Relaxed structures from a DFT study of an adlayer of SiCl on Mo(111)

They can include metastable forms and reference structures, such as a clean host or a free molecule. Learned potentials proposed many of the starting structures, and made any amorphous part.

A slab (ClMo84Si), relaxed in rev-vdW-DF2 with the first 42 atoms held:
86
Lattice="11.7814 0 0 -5.8907 10.203 0 0 0 27.5" pbc="T T F"
Mo 9.257 0.486 6
Mo 1.683 1.943 6
Mo 5.891 3.401 6
Mo -1.683 4.859 6
Mo 2.525 6.316 6
Mo 6.732 7.774 6
Mo -0.841 9.231 6
Mo 6.732 0.972 6.909
Mo -0.841 2.429 6.909
Mo 3.366 3.887 6.909
Mo 7.574 5.344 6.909
Mo 0 6.802 6.909
Mo 4.208 8.26 6.909
Mo -3.366 9.717 6.909
Mo 0 0 7.818
Mo 4.208 1.458 7.818
Mo 8.415 2.915 7.818
Mo 0.842 4.373 7.818
Mo 5.049 5.83 7.818
Mo -2.525 7.288 7.818
Mo 1.683 8.745 7.818
Mo 9.257 0.486 8.727
Mo 1.683 1.943 8.727
Mo 5.891 3.401 8.727
Mo -1.683 4.859 8.727
Mo 2.525 6.316 8.727
Mo 6.732 7.774 8.727
Mo -0.841 9.231 8.727
Mo 6.732 0.972 9.636
Mo -0.841 2.429 9.636
Mo 3.366 3.887 9.636
Mo 7.574 5.344 9.636
Mo 0 6.802 9.636
Mo 4.208 8.26 9.636
Mo -3.366 9.717 9.636
Mo 0 0 10.545
Mo 4.208 1.458 10.545
Mo 8.415 2.915 10.545
Mo 0.842 4.373 10.545
Mo 5.049 5.83 10.545
Mo -2.525 7.288 10.545
Mo 1.683 8.745 10.545
Mo 9.255 0.486 11.443
Mo 1.69 1.944 11.469
Mo 5.888 3.409 11.47
Mo -1.682 4.861 11.469
Mo 2.522 6.311 11.471
Mo 6.734 7.773 11.47
Mo -0.843 9.231 11.469
Mo 6.712 0.973 12.383
Mo -0.83 2.438 12.382
Mo 3.365 3.883 12.407
Mo 7.568 5.342 12.405
Mo 0 6.795 12.403
Mo 4.214 8.239 12.383
Mo -3.364 9.716 12.404
Mo 4.226 1.458 13.305
Mo 8.408 2.927 13.289
Mo 0.826 4.352 13.304
Mo 5.032 5.851 13.307
Mo -2.528 7.286 13.289
Mo 1.671 8.735 13.287
Mo -5.884 10.2 13.285
Mo 9.254 0.482 14.068
Mo 1.691 1.933 14.296
Mo 5.886 3.413 14.298
Mo -1.69 4.855 14.297
Mo 2.51 6.31 14.298
Mo 6.728 7.775 14.302
Mo -0.845 9.235 14.297
Mo 3.36 3.884 15.031
Mo 7.555 5.37 15.032
Mo -0.019 6.778 15.026
Mo -3.344 9.713 15.03
Mo 6.768 0.966 15.066
Mo -0.869 2.392 15.067
Mo 4.185 8.297 15.069
Mo -2.529 7.287 15.745
Mo 4.208 1.462 15.765
Mo 8.403 2.919 15.764
Mo 0.833 4.364 15.762
Mo 5.028 5.83 15.764
Mo 1.668 8.739 15.77
Mo 5.885 10.201 15.767
Si 9.259 0.485 16.627
Cl 9.184 0.473 18.772

A slab (Cl4Mo84Si4), relaxed in rev-vdW-DF2 with the first 42 atoms held:
92
Lattice="11.7814 0 0 -5.8907 10.203 0 0 0 27.5" pbc="T T F"
Mo 9.257 0.486 6
Mo 1.683 1.943 6
Mo 5.891 3.401 6
Mo -1.683 4.859 6
Mo 2.525 6.316 6
Mo 6.732 7.774 6
Mo -0.841 9.231 6
Mo 6.732 0.972 6.909
Mo -0.841 2.429 6.909
Mo 3.366 3.887 6.909
Mo 7.574 5.344 6.909
Mo 0 6.802 6.909
Mo 4.208 8.26 6.909
Mo -3.366 9.717 6.909
Mo 0 0 7.818
Mo 4.208 1.458 7.818
Mo 8.415 2.915 7.818
Mo 0.842 4.373 7.818
Mo 5.049 5.83 7.818
Mo -2.525 7.288 7.818
Mo 1.683 8.745 7.818
Mo 9.257 0.486 8.727
Mo 1.683 1.943 8.727
Mo 5.891 3.401 8.727
Mo -1.683 4.859 8.727
Mo 2.525 6.316 8.727
Mo 6.732 7.774 8.727
Mo -0.841 9.231 8.727
Mo 6.732 0.972 9.636
Mo -0.841 2.429 9.636
Mo 3.366 3.887 9.636
Mo 7.574 5.344 9.636
Mo 0 6.802 9.636
Mo 4.208 8.26 9.636
Mo -3.366 9.717 9.636
Mo 0 0 10.545
Mo 4.208 1.458 10.545
Mo 8.415 2.915 10.545
Mo 0.842 4.373 10.545
Mo 5.049 5.83 10.545
Mo -2.525 7.288 10.545
Mo 1.683 8.745 10.545
Mo 5.888 3.404 11.442
Mo 2.53 6.325 11.445
Mo 6.739 7.766 11.445
Mo -0.834 9.229 11.449
Mo 9.26 0.487 11.485
Mo 1.674 1.947 11.482
Mo -1.685 4.856 11.489
Mo 6.741 0.97 12.376
Mo -0.848 2.427 12.407
Mo 3.353 3.873 12.379
Mo 7.582 5.336 12.39
Mo -0.003 6.802 12.384
Mo 4.198 8.266 12.383
Mo -3.374 9.722 12.37
Mo 0.004 0.005 13.287
Mo 4.181 1.457 13.281
Mo 8.408 2.899 13.295
Mo 0.832 4.372 13.284
Mo 5.047 5.821 13.287
Mo -2.508 7.276 13.32
Mo 1.695 8.775 13.327
Mo 5.891 3.358 14.062
Mo 2.503 6.285 14.051
Mo 6.717 7.81 14.051
Mo -0.852 9.275 14.053
Mo 1.666 1.943 14.233
Mo -1.673 4.841 14.25
Mo 9.279 0.505 14.255
Mo -0.834 2.427 15.086
Mo 3.331 3.882 15.127
Mo 7.577 5.299 15.114
Mo 0.066 6.797 15.132
Mo 4.26 8.274 15.135
Mo -3.383 9.697 15.137
Mo 6.663 1.019 15.169
Mo 5.043 5.817 15.835
Mo -2.524 7.335 15.819
Mo 1.675 8.746 15.834
Mo 4.13 1.465 16.045
Mo 8.367 2.905 15.973
Mo 0.849 4.395 15.974
Mo -5.879 10.188 15.972
Si 5.842 3.466 16.544
Si 2.608 6.402 16.548
Si 6.774 7.647 16.549
Si -0.786 9.171 16.546
Cl 9.038 2.808 18.145
Cl -0.202 0.509 18.167
Cl 3.462 1.555 18.237
Cl 0.468 3.971 18.17

A slab (Cl7Mo84Si7), relaxed in rev-vdW-DF2 with the first 42 atoms held:
98
Lattice="11.7814 0 0 -5.8907 10.203 0 0 0 27.5" pbc="T T F"
Mo 9.257 0.486 6
Mo 1.683 1.943 6
Mo 5.891 3.401 6
Mo -1.683 4.859 6
Mo 2.525 6.316 6
Mo 6.732 7.774 6
Mo -0.841 9.231 6
Mo 6.732 0.972 6.909
Mo -0.841 2.429 6.909
Mo 3.366 3.887 6.909
Mo 7.574 5.344 6.909
Mo 0 6.802 6.909
Mo 4.208 8.26 6.909
Mo -3.366 9.717 6.909
Mo 0 0 7.818
Mo 4.208 1.458 7.818
Mo 8.415 2.915 7.818
Mo 0.842 4.373 7.818
Mo 5.049 5.83 7.818
Mo -2.525 7.288 7.818
Mo 1.683 8.745 7.818
Mo 9.257 0.486 8.727
Mo 1.683 1.943 8.727
Mo 5.891 3.401 8.727
Mo -1.683 4.859 8.727
Mo 2.525 6.316 8.727
Mo 6.732 7.774 8.727
Mo -0.841 9.231 8.727
Mo 6.732 0.972 9.636
Mo -0.841 2.429 9.636
Mo 3.366 3.887 9.636
Mo 7.574 5.344 9.636
Mo 0 6.802 9.636
Mo 4.208 8.26 9.636
Mo -3.366 9.717 9.636
Mo 0 0 10.545
Mo 4.208 1.458 10.545
Mo 8.415 2.915 10.545
Mo 0.842 4.373 10.545
Mo 5.049 5.83 10.545
Mo -2.525 7.288 10.545
Mo 1.683 8.745 10.545
Mo 9.257 0.492 11.472
Mo 1.688 1.941 11.471
Mo 5.894 3.402 11.472
Mo -1.681 4.854 11.473
Mo 2.526 6.318 11.472
Mo 6.73 7.774 11.469
Mo -0.841 9.229 11.473
Mo 6.731 0.972 12.372
Mo -0.84 2.438 12.377
Mo 3.366 3.888 12.377
Mo 7.568 5.348 12.373
Mo -0.001 6.807 12.387
Mo 4.203 8.268 12.375
Mo -3.364 9.721 12.385
Mo 11.774 0.003 13.292
Mo 4.217 1.463 13.301
Mo 8.409 2.917 13.315
Mo 0.837 4.37 13.296
Mo 5.054 5.822 13.308
Mo -2.533 7.28 13.295
Mo 1.689 8.757 13.302
Mo 9.259 0.492 14.102
Mo 1.681 1.943 14.104
Mo 5.896 3.397 14.098
Mo -1.693 4.864 14.105
Mo 2.531 6.318 14.099
Mo 6.721 7.778 14.099
Mo -0.841 9.229 14.108
Mo 0.006 6.812 15.137
Mo -3.371 9.714 15.126
Mo 6.744 0.969 15.199
Mo -0.849 2.414 15.163
Mo 3.34 3.874 15.158
Mo 7.57 5.348 15.201
Mo 4.22 8.24 15.16
Mo -0.024 0.058 15.965
Mo 4.242 1.449 15.977
Mo 8.386 2.967 16
Mo 0.879 4.397 15.952
Mo 5.023 5.872 15.97
Mo -2.575 7.287 15.966
Mo 1.689 8.794 15.974
Si 9.272 0.507 16.632
Si 1.628 2.011 16.623
Si 5.9 3.384 16.618
Si -1.75 4.912 16.616
Si 2.549 6.299 16.628
Si 6.707 7.748 16.628
Si -0.779 9.298 16.622
Cl 3.112 1.609 18.292
Cl 8.774 1.952 18.339
Cl -0.299 4.608 18.29
Cl 5.327 4.747 18.319
Cl 2.003 7.714 18.309
Cl -1.781 8.164 18.281
Cl 6.307 9.231 18.298

A slab (Cl7Mo84Si7), relaxed in rev-vdW-DF2 with the first 42 atoms held:
98
Lattice="11.7814 0 0 -5.8907 10.203 0 0 0 27.5" pbc="T T F"
Mo 9.257 0.486 6
Mo 1.683 1.943 6
Mo 5.891 3.401 6
Mo -1.683 4.859 6
Mo 2.525 6.316 6
Mo 6.732 7.774 6
Mo -0.841 9.231 6
Mo 6.732 0.972 6.909
Mo -0.841 2.429 6.909
Mo 3.366 3.887 6.909
Mo 7.574 5.344 6.909
Mo 0 6.802 6.909
Mo 4.208 8.26 6.909
Mo -3.366 9.717 6.909
Mo 0 0 7.818
Mo 4.208 1.458 7.818
Mo 8.415 2.915 7.818
Mo 0.842 4.373 7.818
Mo 5.049 5.83 7.818
Mo -2.525 7.288 7.818
Mo 1.683 8.745 7.818
Mo 9.257 0.486 8.727
Mo 1.683 1.943 8.727
Mo 5.891 3.401 8.727
Mo -1.683 4.859 8.727
Mo 2.525 6.316 8.727
Mo 6.732 7.774 8.727
Mo -0.841 9.231 8.727
Mo 6.732 0.972 9.636
Mo -0.841 2.429 9.636
Mo 3.366 3.887 9.636
Mo 7.574 5.344 9.636
Mo 0 6.802 9.636
Mo 4.208 8.26 9.636
Mo -3.366 9.717 9.636
Mo 0 0 10.545
Mo 4.208 1.458 10.545
Mo 8.415 2.915 10.545
Mo 0.842 4.373 10.545
Mo 5.049 5.83 10.545
Mo -2.525 7.288 10.545
Mo 1.683 8.745 10.545
Mo 9.258 0.486 11.471
Mo 1.685 1.943 11.471
Mo 5.892 3.401 11.471
Mo -1.681 4.859 11.471
Mo 2.526 6.316 11.471
Mo 6.734 7.774 11.471
Mo -0.84 9.231 11.471
Mo 6.727 0.982 12.376
Mo -0.846 2.439 12.376
Mo 3.361 3.897 12.376
Mo 7.569 5.355 12.375
Mo -0.005 6.812 12.376
Mo 4.203 8.27 12.376
Mo -3.371 9.727 12.376
Mo -0.001 0.003 13.298
Mo 4.207 1.46 13.299
Mo 8.414 2.918 13.298
Mo 0.84 4.376 13.299
Mo 5.048 5.833 13.299
Mo -2.526 7.291 13.299
Mo 1.682 8.748 13.299
Mo 9.255 0.485 14.102
Mo 1.682 1.943 14.102
Mo 5.889 3.4 14.102
Mo -1.685 4.858 14.102
Mo 2.523 6.315 14.102
Mo 6.731 7.773 14.102
Mo -0.843 9.23 14.102
Mo 6.737 0.957 15.158
Mo -0.837 2.415 15.158
Mo 3.371 3.872 15.158
Mo 7.578 5.33 15.158
Mo 0.005 6.788 15.158
Mo 4.212 8.245 15.158
Mo -3.362 9.703 15.158
Mo -0.028 0.064 15.974
Mo 4.181 1.52 15.973
Mo 8.388 2.979 15.973
Mo 0.815 4.436 15.973
Mo 5.022 5.893 15.973
Mo -2.552 7.351 15.974
Mo 1.657 8.808 15.973
Si 9.247 0.528 16.631
Si 1.674 1.985 16.63
Si 5.881 3.442 16.63
Si -1.691 4.901 16.631
Si 2.516 6.358 16.63
Si 6.723 7.815 16.631
Si -0.85 9.273 16.63
Cl 4.533 0.503 18.328
Cl 8.74 1.962 18.328
Cl 1.169 3.416 18.328
Cl 5.375 4.874 18.328
Cl -2.199 6.331 18.328
Cl 2.008 7.79 18.328
Cl 6.218 9.248 18.328

A slab (Cl7Mo84Si7), relaxed in rev-vdW-DF2 with the first 42 atoms held:
98
Lattice="11.7814 0 0 -5.8907 10.203 0 0 0 27.5" pbc="T T F"
Mo 9.257 0.486 6
Mo 1.683 1.943 6
Mo 5.891 3.401 6
Mo -1.683 4.859 6
Mo 2.525 6.316 6
Mo 6.732 7.774 6
Mo -0.841 9.231 6
Mo 6.732 0.972 6.909
Mo -0.841 2.429 6.909
Mo 3.366 3.887 6.909
Mo 7.574 5.344 6.909
Mo 0 6.802 6.909
Mo 4.208 8.26 6.909
Mo -3.366 9.717 6.909
Mo 0 0 7.818
Mo 4.208 1.458 7.818
Mo 8.415 2.915 7.818
Mo 0.842 4.373 7.818
Mo 5.049 5.83 7.818
Mo -2.525 7.288 7.818
Mo 1.683 8.745 7.818
Mo 9.257 0.486 8.727
Mo 1.683 1.943 8.727
Mo 5.891 3.401 8.727
Mo -1.683 4.859 8.727
Mo 2.525 6.316 8.727
Mo 6.732 7.774 8.727
Mo -0.841 9.231 8.727
Mo 6.732 0.972 9.636
Mo -0.841 2.429 9.636
Mo 3.366 3.887 9.636
Mo 7.574 5.344 9.636
Mo 0 6.802 9.636
Mo 4.208 8.26 9.636
Mo -3.366 9.717 9.636
Mo 0 0 10.545
Mo 4.208 1.458 10.545
Mo 8.415 2.915 10.545
Mo 0.842 4.373 10.545
Mo 5.049 5.83 10.545
Mo -2.525 7.288 10.545
Mo 1.683 8.745 10.545
Mo 9.259 0.485 11.468
Mo 1.685 1.943 11.473
Mo 5.894 3.402 11.467
Mo -1.685 4.854 11.467
Mo 2.523 6.316 11.471
Mo 6.736 7.78 11.47
Mo -0.84 9.229 11.485
Mo 6.731 0.973 12.379
Mo -0.842 2.428 12.374
Mo 3.361 3.885 12.38
Mo 7.568 5.354 12.376
Mo 0.001 6.797 12.378
Mo 4.204 8.259 12.371
Mo -3.374 9.722 12.382
Mo 0.005 0.01 13.311
Mo 4.203 1.45 13.31
Mo 8.421 2.901 13.309
Mo 0.826 4.37 13.307
Mo 5.047 5.836 13.289
Mo -2.52 7.288 13.304
Mo 1.685 8.748 13.31
Mo 9.27 0.479 14.087
Mo 1.674 1.943 14.102
Mo 5.876 3.408 14.093
Mo -1.676 4.862 14.085
Mo 2.525 6.318 14.102
Mo 6.729 7.782 14.102
Mo -0.852 9.225 14.115
Mo 3.369 3.899 15.14
Mo 7.562 5.346 15.13
Mo 6.685 0.942 15.195
Mo 0.021 6.841 15.183
Mo 4.236 8.238 15.156
Mo -3.352 9.68 15.2
Mo -0.822 2.438 15.272
Mo 8.391 2.915 15.832
Mo -0.018 0.038 15.989
Mo 4.221 1.513 15.96
Mo 0.821 4.376 15.975
Mo 5.027 5.873 15.967
Mo -2.592 7.291 15.956
Mo 1.691 8.712 15.954
Si 9.263 0.613 16.599
Si 1.596 1.975 16.619
Si 5.986 3.354 16.631
Si -1.739 4.745 16.602
Si 2.534 6.368 16.633
Si 6.738 7.797 16.643
Si -0.865 9.226 16.699
Cl 3.035 1.754 18.289
Cl 5.371 4.787 18.283
Cl 1.565 5.17 18.305
Cl -2.131 6.157 18.273
Cl 6.171 9.243 18.327
Cl 2.504 9.623 18.269
Cl -0.858 9.266 18.814

A slab (Cl7Mo84Si7), relaxed in rev-vdW-DF2 with the first 42 atoms held:
98
Lattice="11.7814 0 0 -5.8907 10.203 0 0 0 27.5" pbc="T T F"
Mo 9.257 0.486 6
Mo 1.683 1.943 6
Mo 5.891 3.401 6
Mo -1.683 4.859 6
Mo 2.525 6.316 6
Mo 6.732 7.774 6
Mo -0.841 9.231 6
Mo 6.732 0.972 6.909
Mo -0.841 2.429 6.909
Mo 3.366 3.887 6.909
Mo 7.574 5.344 6.909
Mo 0 6.802 6.909
Mo 4.208 8.26 6.909
Mo -3.366 9.717 6.909
Mo 0 0 7.818
Mo 4.208 1.458 7.818
Mo 8.415 2.915 7.818
Mo 0.842 4.373 7.818
Mo 5.049 5.83 7.818
Mo -2.525 7.288 7.818
Mo 1.683 8.745 7.818
Mo 9.257 0.486 8.727
Mo 1.683 1.943 8.727
Mo 5.891 3.401 8.727
Mo -1.683 4.859 8.727
Mo 2.525 6.316 8.727
Mo 6.732 7.774 8.727
Mo -0.841 9.231 8.727
Mo 6.732 0.972 9.636
Mo -0.841 2.429 9.636
Mo 3.366 3.887 9.636
Mo 7.574 5.344 9.636
Mo 0 6.802 9.636
Mo 4.208 8.26 9.636
Mo -3.366 9.717 9.636
Mo 0 0 10.545
Mo 4.208 1.458 10.545
Mo 8.415 2.915 10.545
Mo 0.842 4.373 10.545
Mo 5.049 5.83 10.545
Mo -2.525 7.288 10.545
Mo 1.683 8.745 10.545
Mo 9.26 0.484 11.471
Mo 1.681 1.947 11.469
Mo 5.891 3.396 11.471
Mo -1.685 4.861 11.472
Mo 2.531 6.322 11.469
Mo 6.734 7.772 11.484
Mo -0.842 9.227 11.466
Mo 6.73 0.969 12.377
Mo -0.843 2.425 12.38
Mo 3.364 3.885 12.377
Mo 7.571 5.335 12.376
Mo -0.005 6.802 12.373
Mo 4.206 8.257 12.388
Mo -3.375 9.721 12.372
Mo 4.205 1.446 13.298
Mo 8.406 2.923 13.308
Mo 0.839 4.379 13.29
Mo 5.061 5.826 13.305
Mo -2.534 7.29 13.322
Mo 1.676 8.752 13.302
Mo -5.882 10.197 13.308
Mo 9.261 0.499 14.104
Mo 1.687 1.949 14.102
Mo 5.896 3.394 14.101
Mo -1.688 4.863 14.097
Mo 2.532 6.304 14.101
Mo 6.726 7.765 14.117
Mo -0.869 9.252 14.082
Mo -0.825 2.436 15.134
Mo 3.374 3.882 15.125
Mo 6.726 1.016 15.211
Mo 7.574 5.381 15.221
Mo -0.004 6.789 15.161
Mo 4.218 8.251 15.162
Mo -3.394 9.713 15.214
Mo 1.668 8.759 15.831
Mo 0.808 4.409 15.95
Mo 0.007 0.033 15.972
Mo 4.148 1.437 15.986
Mo 8.396 2.899 15.967
Mo 5.039 5.747 15.973
Mo -2.515 7.256 15.979
Si 9.11 0.418 16.629
Si 1.677 1.886 16.627
Si 5.937 3.396 16.64
Si -1.677 4.888 16.63
Si 2.421 6.45 16.624
Si -0.752 9.265 16.591
Si 6.749 7.73 16.691
Cl 10.627 0.279 18.274
Cl 4.835 2.28 18.314
Cl 1.243 3.35 18.278
Cl 9.212 3.646 18.304
Cl 3.844 5.92 18.266
Cl -1.714 8.182 18.294
Cl 6.712 7.692 18.803

A slab (Cl8Mo84Si8), relaxed in rev-vdW-DF2 with the first 42 atoms held:
100
Lattice="11.7814 0 0 -5.8907 10.203 0 0 0 27.5" pbc="T T F"
Mo 9.257 0.486 6
Mo 1.683 1.943 6
Mo 5.891 3.401 6
Mo -1.683 4.859 6
Mo 2.525 6.316 6
Mo 6.732 7.774 6
Mo -0.841 9.231 6
Mo 6.732 0.972 6.909
Mo -0.841 2.429 6.909
Mo 3.366 3.887 6.909
Mo 7.574 5.344 6.909
Mo 0 6.802 6.909
Mo 4.208 8.26 6.909
Mo -3.366 9.717 6.909
Mo 0 0 7.818
Mo 4.208 1.458 7.818
Mo 8.415 2.915 7.818
Mo 0.842 4.373 7.818
Mo 5.049 5.83 7.818
Mo -2.525 7.288 7.818
Mo 1.683 8.745 7.818
Mo 9.257 0.486 8.727
Mo 1.683 1.943 8.727
Mo 5.891 3.401 8.727
Mo -1.683 4.859 8.727
Mo 2.525 6.316 8.727
Mo 6.732 7.774 8.727
Mo -0.841 9.231 8.727
Mo 6.732 0.972 9.636
Mo -0.841 2.429 9.636
Mo 3.366 3.887 9.636
Mo 7.574 5.344 9.636
Mo 0 6.802 9.636
Mo 4.208 8.26 9.636
Mo -3.366 9.717 9.636
Mo 0 0 10.545
Mo 4.208 1.458 10.545
Mo 8.415 2.915 10.545
Mo 0.842 4.373 10.545
Mo 5.049 5.83 10.545
Mo -2.525 7.288 10.545
Mo 1.683 8.745 10.545
Mo 9.256 0.499 11.474
Mo 1.687 1.937 11.466
Mo 5.898 3.397 11.467
Mo -1.684 4.855 11.478
Mo 2.52 6.322 11.465
Mo 6.732 7.778 11.468
Mo -0.838 9.223 11.474
Mo 6.73 0.971 12.378
Mo -0.838 2.443 12.382
Mo 3.375 3.881 12.37
Mo 7.573 5.348 12.356
Mo -0.002 6.802 12.391
Mo 4.205 8.276 12.378
Mo -3.361 9.716 12.389
Mo 11.772 0.009 13.293
Mo 4.223 1.444 13.294
Mo 8.409 2.911 13.331
Mo 0.842 4.364 13.288
Mo 5.037 5.829 13.277
Mo -2.531 7.277 13.306
Mo 1.686 8.764 13.302
Mo 9.26 0.514 14.112
Mo 1.688 1.936 14.093
Mo 5.898 3.375 14.106
Mo -1.695 4.862 14.136
Mo 2.533 6.315 14.084
Mo 6.731 7.792 14.111
Mo -0.837 9.216 14.114
Mo 3.367 3.852 15.128
Mo 7.492 5.36 15.06
Mo 0.019 6.805 15.142
Mo 4.21 8.254 15.148
Mo -3.379 9.689 15.138
Mo 6.764 0.981 15.245
Mo -0.84 2.417 15.177
Mo 5.019 5.877 15.937
Mo -0.025 0.064 15.969
Mo 4.25 1.418 15.963
Mo 0.981 4.365 15.953
Mo -2.571 7.205 16.034
Mo 1.714 8.812 15.97
Mo 8.406 3.083 16.121
Si 9.261 0.541 16.644
Si 1.662 1.957 16.613
Si 5.864 3.309 16.621
Si 2.55 6.332 16.607
Si 6.691 7.739 16.649
Si -0.762 9.281 16.618
Si -1.378 4.873 16.678
Si 8.284 5.294 17.489
Cl 5.084 4.659 18.241
Cl 3.125 1.578 18.288
Cl 2.025 7.726 18.305
Cl -1.725 8.231 18.301
Cl 6.267 9.221 18.307
Cl 8.816 1.888 18.399
Cl 0.018 4.517 18.39
Cl 8.027 5.474 19.529

A slab (Cl8Mo84Si8), relaxed in rev-vdW-DF2 with the first 42 atoms held:
100
Lattice="11.7814 0 0 -5.8907 10.203 0 0 0 27.5" pbc="T T F"
Mo 9.257 0.486 6
Mo 1.683 1.943 6
Mo 5.891 3.401 6
Mo -1.683 4.859 6
Mo 2.525 6.316 6
Mo 6.732 7.774 6
Mo -0.841 9.231 6
Mo 6.732 0.972 6.909
Mo -0.841 2.429 6.909
Mo 3.366 3.887 6.909
Mo 7.574 5.344 6.909
Mo 0 6.802 6.909
Mo 4.208 8.26 6.909
Mo -3.366 9.717 6.909
Mo 0 0 7.818
Mo 4.208 1.458 7.818
Mo 8.415 2.915 7.818
Mo 0.842 4.373 7.818
Mo 5.049 5.83 7.818
Mo -2.525 7.288 7.818
Mo 1.683 8.745 7.818
Mo 9.257 0.486 8.727
Mo 1.683 1.943 8.727
Mo 5.891 3.401 8.727
Mo -1.683 4.859 8.727
Mo 2.525 6.316 8.727
Mo 6.732 7.774 8.727
Mo -0.841 9.231 8.727
Mo 6.732 0.972 9.636
Mo -0.841 2.429 9.636
Mo 3.366 3.887 9.636
Mo 7.574 5.344 9.636
Mo 0 6.802 9.636
Mo 4.208 8.26 9.636
Mo -3.366 9.717 9.636
Mo 0 0 10.545
Mo 4.208 1.458 10.545
Mo 8.415 2.915 10.545
Mo 0.842 4.373 10.545
Mo 5.049 5.83 10.545
Mo -2.525 7.288 10.545
Mo 1.683 8.745 10.545
Mo 9.257 0.487 11.467
Mo 1.694 1.938 11.473
Mo 5.891 3.401 11.47
Mo -1.674 4.858 11.467
Mo 2.521 6.322 11.476
Mo 6.725 7.772 11.466
Mo -0.841 9.23 11.478
Mo 6.731 0.97 12.355
Mo -0.834 2.435 12.379
Mo 3.366 3.894 12.381
Mo 7.562 5.342 12.369
Mo -0.004 6.814 12.389
Mo 4.201 8.267 12.381
Mo -3.363 9.715 12.384
Mo 4.22 1.464 13.312
Mo 8.426 2.925 13.286
Mo 0.846 4.374 13.295
Mo 5.04 5.824 13.308
Mo -2.538 7.275 13.287
Mo 1.689 8.757 13.316
Mo 5.891 10.194 13.292
Mo 9.271 0.482 14.109
Mo 1.698 1.935 14.104
Mo 5.876 3.396 14.111
Mo -1.692 4.866 14.089
Mo 2.516 6.333 14.109
Mo 6.714 7.765 14.094
Mo -0.837 9.235 14.13
Mo 6.792 1.028 15.067
Mo -0.812 2.414 15.146
Mo -0.007 6.809 15.145
Mo -3.357 9.706 15.13
Mo 3.345 3.858 15.18
Mo 7.537 5.317 15.183
Mo 4.196 8.237 15.192
Mo 0.013 0.043 15.945
Mo 0.888 4.393 15.943
Mo 8.404 2.962 15.967
Mo 4.986 5.856 15.978
Mo -2.652 7.205 15.975
Mo 4.292 1.392 16.064
Mo 1.612 8.875 16.086
Si 9.357 0.463 16.626
Si 1.633 2.002 16.621
Si 5.929 3.385 16.643
Si -1.725 4.888 16.596
Si 2.527 6.338 16.635
Si 6.654 7.727 16.62
Si -1.047 9.002 16.669
Si 6.21 0.454 17.494
Cl 3.029 1.661 18.323
Cl 9.046 2.01 18.268
Cl -0.28 4.609 18.281
Cl 5.313 4.767 18.329
Cl 6.334 9.206 18.293
Cl 2.01 7.652 18.366
Cl -2.011 7.924 18.386
Cl 6.304 0.686 19.544

A slab (Cl8Mo84Si8), relaxed in rev-vdW-DF2 with the first 42 atoms held:
100
Lattice="11.7814 0 0 -5.8907 10.203 0 0 0 27.5" pbc="T T F"
Mo 9.257 0.486 6
Mo 1.683 1.943 6
Mo 5.891 3.401 6
Mo -1.683 4.859 6
Mo 2.525 6.316 6
Mo 6.732 7.774 6
Mo -0.841 9.231 6
Mo 6.732 0.972 6.909
Mo -0.841 2.429 6.909
Mo 3.366 3.887 6.909
Mo 7.574 5.344 6.909
Mo 0 6.802 6.909
Mo 4.208 8.26 6.909
Mo -3.366 9.717 6.909
Mo 0 0 7.818
Mo 4.208 1.458 7.818
Mo 8.415 2.915 7.818
Mo 0.842 4.373 7.818
Mo 5.049 5.83 7.818
Mo -2.525 7.288 7.818
Mo 1.683 8.745 7.818
Mo 9.257 0.486 8.727
Mo 1.683 1.943 8.727
Mo 5.891 3.401 8.727
Mo -1.683 4.859 8.727
Mo 2.525 6.316 8.727
Mo 6.732 7.774 8.727
Mo -0.841 9.231 8.727
Mo 6.732 0.972 9.636
Mo -0.841 2.429 9.636
Mo 3.366 3.887 9.636
Mo 7.574 5.344 9.636
Mo 0 6.802 9.636
Mo 4.208 8.26 9.636
Mo -3.366 9.717 9.636
Mo 0 0 10.545
Mo 4.208 1.458 10.545
Mo 8.415 2.915 10.545
Mo 0.842 4.373 10.545
Mo 5.049 5.83 10.545
Mo -2.525 7.288 10.545
Mo 1.683 8.745 10.545
Mo 9.256 0.476 11.462
Mo 1.694 1.942 11.466
Mo 5.889 3.404 11.468
Mo -1.687 4.863 11.46
Mo 2.527 6.317 11.471
Mo 6.736 7.777 11.471
Mo -0.841 9.232 11.487
Mo -0.842 2.428 12.313
Mo 6.737 0.972 12.388
Mo 3.368 3.879 12.393
Mo 7.571 5.356 12.385
Mo -0.005 6.797 12.382
Mo 4.196 8.256 12.379
Mo -3.37 9.728 12.385
Mo 4.215 1.452 13.32
Mo 8.399 2.903 13.28
Mo 0.844 4.394 13.282
Mo 5.048 5.835 13.302
Mo -2.525 7.295 13.313
Mo 1.684 8.744 13.323
Mo 5.901 10.181 13.29
Mo 9.258 0.462 14.117
Mo 1.689 1.943 14.128
Mo 5.902 3.405 14.113
Mo -1.682 4.878 14.111
Mo 2.512 6.301 14.117
Mo 6.723 7.795 14.113
Mo -0.849 9.225 14.126
Mo -0.829 2.427 14.871
Mo 3.362 3.9 15.146
Mo 7.574 5.339 15.144
Mo 6.713 0.944 15.227
Mo 0.005 6.829 15.204
Mo 4.233 8.238 15.179
Mo -3.355 9.696 15.213
Mo 8.497 2.897 15.904
Mo -0.055 0.133 16.05
Mo 4.261 1.517 15.952
Mo 0.727 4.291 16.024
Mo 5.032 5.869 15.964
Mo -2.615 7.319 15.956
Mo 1.679 8.68 15.962
Si 6.053 3.338 16.641
Si 2.515 6.314 16.64
Si 6.701 7.84 16.65
Si 9.255 0.565 16.663
Si 1.614 1.977 16.67
Si -1.735 4.793 16.668
Si -0.86 9.241 16.716
Si -0.95 2.464 17.373
Cl 3.116 1.782 18.279
Cl 5.433 4.777 18.276
Cl 1.592 5.18 18.319
Cl -2.22 6.225 18.291
Cl 2.473 9.544 18.294
Cl 6.195 9.209 18.356
Cl -0.871 9.256 18.828
Cl -0.851 2.453 19.455
